Relaxed surfaces of V2WO6 (P42/mnm)

Miller indices refer to the conventional cell with roughly a = 4.6 Å, c = 8.9 Å. A slab's termination, or an adsorbate's site, needn't be the most stable one. Unless it was free, the lattice is the bulk crystal's, which may come from another functional.

A (110) slab with H2O added as an adsorbate (2 H, 37 O, 12 V and 6 W atoms, net moment 2.8 μB), relaxed in RPBE with the first 33 atoms held:
57
Lattice="6.6759 0 0 0 8.7558 0 0 0 24.1795" pbc="T T F"
O 0 5.916 6.125
O 0 8.754 6.131
O 0 2.98 6.241
O 2.048 1.389 7.246
O 4.628 1.389 7.246
V 0 7.511 7.215
O 2.022 4.404 7.288
O 4.654 4.404 7.288
W 0 4.509 7.268
O 2.065 7.375 7.296
O 4.611 7.375 7.296
V 0 1.539 7.519
V 3.338 2.929 7.513
W 3.338 0.021 7.717
V 3.338 5.832 7.665
O 0 2.842 8.824
O 0 5.664 8.787
O 0 8.691 8.824
O 3.338 2.873 9.346
O 3.338 0.014 9.51
O 3.338 5.77 9.472
O 1.357 1.377 10.84
O 5.319 1.377 10.84
V 3.338 1.655 10.84
V 0 2.89 10.84
W 3.338 4.189 10.84
O 1.421 4.36 10.84
O 5.255 4.36 10.84
V 0 5.731 10.84
V 3.338 7.16 10.84
O 1.337 7.304 10.84
O 5.339 7.304 10.84
W 0 8.71 10.84
O 3.338 5.747 12.2
O 3.338 8.752 12.216
O 3.338 2.863 12.322
O 0 8.729 12.845
O 0 2.983 12.877
O 0 5.747 12.851
V 3.338 5.729 14
W 3.338 8.69 14.026
V 3.338 2.831 14.143
V 0 7.176 14.124
O 2.046 7.248 14.307
O 4.63 7.248 14.307
V 0 1.159 14.45
O 2.037 1.319 14.411
O 4.639 1.319 14.412
W 0 4.205 14.375
O 2.032 4.304 14.397
O 4.644 4.304 14.397
O 0 5.717 15.429
O 0 2.784 15.519
O 0.001 8.642 15.558
O 3.332 8.648 16.493
H 2.543 8.176 16.814
H 4.107 8.158 16.821

A (110) slab (36 O, 12 V and 6 W atoms, net moment 0.4 μB), relaxed in RPBE with the first 33 atoms held:
54
Lattice="6.6759 0 0 0 8.7558 0 0 0 24.1795" pbc="T T F"
O 0 5.916 6.125
O 0 8.754 6.131
O 0 2.98 6.241
O 2.048 1.389 7.246
O 4.628 1.389 7.246
V 0 7.511 7.215
O 2.022 4.404 7.288
O 4.654 4.404 7.288
W 0 4.509 7.268
O 2.065 7.375 7.296
O 4.611 7.375 7.296
V 0 1.539 7.519
V 3.338 2.929 7.513
W 3.338 0.021 7.717
V 3.338 5.832 7.665
O 0 2.842 8.824
O 0 5.664 8.787
O 0 8.691 8.824
O 3.338 2.873 9.346
O 3.338 0.014 9.51
O 3.338 5.77 9.472
O 1.357 1.377 10.84
O 5.319 1.377 10.84
V 3.338 1.655 10.84
V 0 2.89 10.84
W 3.338 4.189 10.84
O 1.421 4.36 10.84
O 5.255 4.36 10.84
V 0 5.731 10.84
V 3.338 7.16 10.84
O 1.337 7.304 10.84
O 5.339 7.304 10.84
W 0 8.71 10.84
O 3.338 5.747 12.213
O 3.338 8.754 12.168
O 3.338 2.855 12.327
O 0 5.856 12.805
O 0 2.996 12.918
O 0 8.743 12.869
V 3.338 5.704 14.023
W 3.338 8.647 13.959
V 0 7.078 14.144
V 3.338 2.803 14.155
O 2.067 7.232 14.349
O 4.609 7.233 14.35
W 0 4.119 14.44
O 2.011 4.276 14.398
O 4.665 4.276 14.398
V 0 1.114 14.495
O 2.055 1.248 14.46
O 4.621 1.248 14.46
O 0 5.689 15.426
O 0.001 8.594 15.54
O 0 2.731 15.593
